Relaxed structures: monolayer ZrSe2 on Ta(110)

The learned potential PET-MAD placed the sheet on the contact. DFT then relaxed the sheet and the contact's outer planes.

The sheet on a slab of the contact (Se10Ta32Zr5), relaxed in r2SCAN+rVV10:
47
Lattice="0 6.5685 0 -9.4808 -3.2842 0 0 0 26.4598" pbc="T T F"
Ta -4.74 -1.642 7.083
Ta -7.111 0 7.083
Ta -2.37 0 7.083
Ta -4.74 1.642 7.083
Ta 0 1.642 7.083
Ta -7.111 3.284 7.083
Ta -2.37 3.284 7.083
Ta 0 4.926 7.083
Ta -7.111 -1.642 9.302
Ta -4.74 0 9.302
Ta 0 0 9.302
Ta -7.111 1.642 9.302
Ta -2.37 1.642 9.302
Ta -4.74 3.284 9.302
Ta 0 3.284 9.302
Ta -2.37 4.926 9.302
Ta -4.74 -1.642 11.603
Ta -7.111 0 11.603
Ta -2.37 0 11.603
Ta -4.74 1.642 11.603
Ta 0 1.642 11.603
Ta -7.111 3.284 11.603
Ta -2.37 3.284 11.603
Ta 0 4.926 11.603
Ta -2.37 1.637 13.809
Ta -7.024 -1.612 13.867
Ta -9.467 0.024 13.939
Ta -7.196 1.672 13.869
Ta -4.753 3.308 13.939
Ta -2.37 4.896 13.899
Ta -4.739 -0.014 13.979
Ta -9.478 3.269 13.98
Se -8.748 -1.649 15.859
Se -5.473 1.635 15.86
Se -3.97 4.958 16.042
Se -0.776 4.963 16.044
Se -2.372 1.694 16.483
Zr -7.855 0.691 16.767
Zr -6.372 3.972 16.768
Zr -4.186 0.671 18.089
Zr -0.555 0.67 18.085
Zr -2.371 3.864 18.083
Se -6.353 -0.615 18.623
Se -7.87 2.668 18.627
Se -4.525 2.946 19.214
Se -0.215 2.945 19.209
Se -2.37 -0.5 19.623

The sheet on a slab of the contact (Se10Ta40Zr5), relaxed in r2SCAN+rVV10:
55
Lattice="0 6.5685 0 -9.4808 -3.2842 0 0 0 28.7857" pbc="T T F"
Ta -7.111 -1.642 7.094
Ta -4.74 0 7.094
Ta 0 0 7.094
Ta -7.111 1.642 7.094
Ta -2.37 1.642 7.094
Ta -4.74 3.284 7.094
Ta 0 3.284 7.094
Ta -2.37 4.926 7.094
Ta -4.74 -1.642 9.3
Ta -7.111 0 9.3
Ta -2.37 0 9.3
Ta -4.74 1.642 9.3
Ta 0 1.642 9.3
Ta -7.111 3.284 9.3
Ta -2.37 3.284 9.3
Ta 0 4.926 9.3
Ta -7.111 -1.642 11.628
Ta -4.74 0 11.628
Ta 0 0 11.628
Ta -7.111 1.642 11.628
Ta -2.37 1.642 11.628
Ta -4.74 3.284 11.628
Ta 0 3.284 11.628
Ta -2.37 4.926 11.628
Ta -4.74 -1.642 13.921
Ta -7.111 0 13.921
Ta -2.37 0 13.921
Ta -4.74 1.642 13.921
Ta 0 1.642 13.921
Ta -7.111 3.284 13.921
Ta -2.37 3.284 13.921
Ta 0 4.926 13.921
Ta -2.372 1.635 16.125
Ta -7.028 -1.625 16.181
Ta -7.196 1.663 16.181
Ta -2.37 4.894 16.212
Ta -9.467 0.018 16.261
Ta -4.736 -0.015 16.288
Ta -4.756 3.301 16.265
Ta -0.002 6.555 16.293
Se -8.732 -1.659 18.182
Se -5.492 1.617 18.182
Se -3.977 4.965 18.349
Se -0.767 4.969 18.351
Se -2.373 1.659 18.787
Zr -7.871 0.68 19.109
Zr -6.357 3.961 19.101
Zr -0.552 0.649 20.394
Zr -4.19 0.655 20.4
Zr -2.369 3.854 20.364
Se -6.355 -0.626 20.957
Se -7.866 2.66 20.962
Se -4.522 2.941 21.51
Se -0.218 2.936 21.506
Se -2.372 -0.523 21.926
